Relaxed structures: Fm-3m RbCl(110) on P21/c Pb2O3(100)

3 cells of RbCl(110) on 2 of Pb2O3(100), with [1-1-2] along [001]; the film is strained by −0.3% and −2.5% in the plane and +1.0% along its normal. The learned potential PET-MAD placed the film on the substrate, for up to three pairs of terminations. DFT then relaxed up to 6 Å on each side of the interface, with the rest of the substrate held and the rest of the film rigid, and the same atoms of each slab alone.

The interface (24 Cl, 96 O, 64 Pb and 24 Rb atoms), relaxed in r2SCAN+rVV10:
208
Lattice="0 7.8235 0 -11.3174 0 0 0 0 60.48" pbc="T T F"
Pb -7.101 3.003 7.697
Pb -1.442 3.003 7.697
Pb -7.046 6.915 7.696
Pb -1.387 6.915 7.696
O -10.779 3.888 7.811
O -5.121 3.888 7.811
O -9.026 7.802 7.808
O -3.368 7.802 7.808
O -6.247 1.151 8.91
O -0.589 1.151 8.91
O -7.895 5.063 8.91
O -2.237 5.063 8.91
Pb -9.893 0.432 9.593
Pb -4.234 0.432 9.593
Pb -9.91 4.344 9.593
Pb -4.252 4.344 9.593
O -8.764 2.39 9.754
O -3.106 2.39 9.754
O -11.037 6.3 9.76
O -5.379 6.3 9.76
O -6.024 3.634 10.837
O -0.365 3.634 10.837
O -8.12 7.547 10.836
O -2.461 7.547 10.836
Pb -7.049 1.659 10.931
Pb -1.39 1.659 10.931
Pb -7.098 5.57 10.931
Pb -1.439 5.57 10.931
O -10.753 0.9 11.545
O -5.095 0.9 11.545
O -9.053 4.809 11.546
O -3.395 4.809 11.546
O -7.77 2.048 12.874
O -2.111 2.048 12.874
O -6.377 5.96 12.874
O -0.718 5.96 12.874
Pb -9.959 2.694 13.002
Pb -4.3 2.694 13.002
Pb -9.847 6.606 13.002
Pb -4.188 6.606 13.002
Pb -7.129 0.368 14.549
Pb -1.47 0.368 14.549
Pb -7.018 4.28 14.549
Pb -1.359 4.28 14.549
O -10.599 1.014 14.678
O -4.941 1.014 14.678
O -9.206 4.926 14.678
O -3.547 4.926 14.678
O -7.972 2.185 15.922
O -2.313 2.185 15.922
O -6.175 6.097 15.922
O -0.516 6.097 15.922
Pb -9.878 1.354 16.634
Pb -4.219 1.354 16.634
Pb -9.927 5.266 16.634
Pb -4.269 5.266 16.634
O -10.936 3.303 16.79
O -5.278 3.303 16.79
O -8.869 7.215 16.79
O -3.211 7.215 16.79
O -6.04 0.712 17.72
O -0.381 0.712 17.72
O -8.107 4.623 17.72
O -2.448 4.623 17.72
Pb -7.098 2.66 17.876
Pb -1.439 2.66 17.876
Pb -7.049 6.572 17.876
Pb -1.39 6.572 17.876
O -9.004 1.829 18.589
O -3.346 1.829 18.589
O -10.801 5.741 18.589
O -5.142 5.741 18.589
O -6.377 3 19.833
O -0.718 3 19.833
O -7.77 6.912 19.833
O -2.111 6.912 19.833
Pb -9.847 3.647 19.961
Pb -4.188 3.647 19.961
Pb -9.959 7.558 19.961
Pb -4.3 7.558 19.961
Pb -7.018 1.32 21.508
Pb -1.359 1.32 21.508
Pb -7.129 5.232 21.508
Pb -1.47 5.232 21.508
O -9.206 1.966 21.637
O -3.547 1.966 21.637
O -10.599 5.878 21.637
O -4.941 5.878 21.637
O -6.175 3.138 22.881
O -0.516 3.138 22.881
O -7.972 7.049 22.881
O -2.313 7.049 22.881
Pb -9.927 2.307 23.593
Pb -4.269 2.307 23.593
Pb -9.878 6.218 23.593
Pb -4.219 6.218 23.593
O -10.936 0.343 23.749
O -5.278 0.343 23.749
O -8.869 4.255 23.749
O -3.211 4.255 23.749
O -8.107 1.664 24.679
O -2.448 1.664 24.679
O -6.04 5.576 24.679
O -0.381 5.576 24.679
Pb -7.049 3.613 24.835
Pb -1.39 3.613 24.835
Pb -7.098 7.524 24.835
Pb -1.439 7.524 24.835
O -10.801 2.781 25.548
O -5.142 2.781 25.548
O -9.004 6.693 25.548
O -3.346 6.693 25.548
O -6.377 0.041 26.792
O -0.718 0.041 26.792
O -7.77 3.953 26.792
O -2.111 3.953 26.792
Pb -9.847 0.687 26.92
Pb -4.188 0.687 26.92
Pb -9.959 4.599 26.92
Pb -4.3 4.599 26.92
Pb -7.129 2.272 28.467
Pb -1.47 2.272 28.467
Pb -7.018 6.184 28.467
Pb -1.359 6.184 28.467
O -10.599 2.919 28.596
O -4.941 2.919 28.596
O -9.206 6.83 28.596
O -3.547 6.83 28.596
O -2.305 4.085 29.842
O -0.591 0.12 29.938
O -6.213 0.177 29.892
O -7.921 4.055 29.933
Pb -9.866 3.299 30.524
Pb -4.24 3.302 30.538
Pb -4.264 7.221 30.518
O -10.953 5.205 30.645
O -5.292 5.255 30.637
Pb -9.955 7.179 30.557
O -3.214 1.325 30.663
O -8.933 1.313 30.787
O -0.32 2.567 31.604
O -8.155 6.501 31.643
O -5.995 2.588 31.671
O -2.556 6.487 31.741
Pb -7.079 0.599 31.834
Pb -1.431 4.493 31.781
Pb -1.424 0.639 31.903
Pb -7.056 4.575 31.894
O -3.403 3.821 32.501
O -5.058 7.698 32.537
O -9.073 3.838 32.559
O -10.811 7.561 32.559
O -6.11 5.038 33.649
O -7.798 1.062 33.689
O -2.312 1.14 33.677
Pb -4.449 1.837 33.735
Pb -9.748 2.001 33.713
O -0.667 4.756 33.662
Pb -4.039 5.879 33.694
Pb -10.108 5.772 33.891
Rb -1.779 3.114 35.756
Cl -8.724 3.282 36.302
Rb -6.644 5.716 36.292
Cl -4.582 0.396 36.363
Cl -0.559 5.924 36.59
Rb -10.115 0.542 36.861
Rb -6.38 1.895 38.613
Cl -4.591 4.483 38.608
Rb -2.712 7.063 38.69
Cl -0.823 1.914 38.758
Cl -8.226 7.054 38.848
Rb -10.219 4.489 38.871
Rb -10.209 0.563 41.089
Cl -4.55 0.563 41.089
Cl -8.322 3.171 41.089
Rb -2.664 3.171 41.089
Rb -6.436 5.778 41.089
Cl -0.777 5.778 41.089
Rb -6.436 1.867 43.43
Cl -0.777 1.867 43.43
Rb -10.209 4.474 43.43
Cl -4.55 4.474 43.43
Cl -8.322 7.082 43.43
Rb -2.664 7.082 43.43
Rb -10.209 0.563 45.771
Cl -4.55 0.563 45.771
Cl -8.322 3.171 45.771
Rb -2.664 3.171 45.771
Rb -6.436 5.778 45.771
Cl -0.777 5.778 45.771
Rb -6.436 1.867 48.112
Cl -0.777 1.867 48.112
Rb -10.209 4.474 48.112
Cl -4.55 4.474 48.112
Cl -8.322 7.082 48.112
Rb -2.664 7.082 48.112
Rb -10.2 0.568 50.474
Cl -4.548 0.574 50.505
Cl -8.32 3.182 50.505
Rb -2.655 3.176 50.474
Rb -6.428 5.784 50.474
Cl -0.775 5.79 50.505
Rb -6.44 1.871 52.728
Cl -0.772 1.866 52.731
Rb -10.212 4.479 52.728
Cl -4.545 4.474 52.731
Cl -8.317 7.082 52.731
Rb -2.667 7.087 52.728

The strained slab of Fm-3m RbCl(110) alone (24 Cl and 24 Rb atoms), relaxed in r2SCAN+rVV10:
48
Lattice="0 7.8235 0 -11.3174 0 0 0 0 30.24" pbc="T T F"
Rb -10.274 0.566 7.007
Cl -4.603 0.559 6.984
Cl -8.377 3.167 6.987
Rb -2.727 3.175 7.009
Rb -6.499 5.779 7.011
Cl -0.832 5.776 6.984
Rb -6.486 1.867 9.239
Cl -0.839 1.875 9.234
Rb -10.261 4.478 9.243
Cl -4.608 4.481 9.235
Cl -8.382 7.091 9.232
Rb -2.716 7.084 9.239
Rb -10.263 0.567 11.615
Cl -4.604 0.567 11.615
Cl -8.377 3.174 11.615
Rb -2.718 3.174 11.615
Rb -6.49 5.782 11.615
Cl -0.832 5.782 11.615
Rb -6.49 1.87 13.956
Cl -0.832 1.87 13.956
Rb -10.263 4.478 13.956
Cl -4.604 4.478 13.956
Cl -8.377 7.086 13.956
Rb -2.718 7.086 13.956
Rb -10.263 0.567 16.297
Cl -4.604 0.567 16.297
Cl -8.377 3.174 16.297
Rb -2.718 3.174 16.297
Rb -6.49 5.782 16.297
Cl -0.832 5.782 16.297
Rb -6.49 1.87 18.637
Cl -0.832 1.87 18.637
Rb -10.263 4.478 18.637
Cl -4.604 4.478 18.637
Cl -8.377 7.086 18.637
Rb -2.718 7.086 18.637
Rb -10.255 0.572 21
Cl -4.602 0.578 21.03
Cl -8.374 3.186 21.03
Rb -2.71 3.18 21
Rb -6.482 5.788 21
Cl -0.83 5.793 21.03
Rb -6.494 1.875 23.254
Cl -0.827 1.87 23.257
Rb -10.267 4.482 23.254
Cl -4.599 4.478 23.257
Cl -8.371 7.085 23.257
Rb -2.722 7.09 23.254
